Relaxed crystal structures

Rb2GaAlH4 (Pmma), relaxed in r2SCAN:
{"group": "Pmma", "cell": {"a": 4.688, "b": 5.701, "c": 12.362}, "sites": [["Rb", "2e", 0.25, 0, 0.1527], ["Rb", "2f", 0.25, 0.5, 0.6437], ["Ga", "2e", 0.25, 0, 0.4549], ["Al", "2f", 0.25, 0.5, 0.9484], ["H", "4k", 0.25, 0.2185, 0.368], ["H", "4k", 0.25, 0.7219, 0.8603]]}
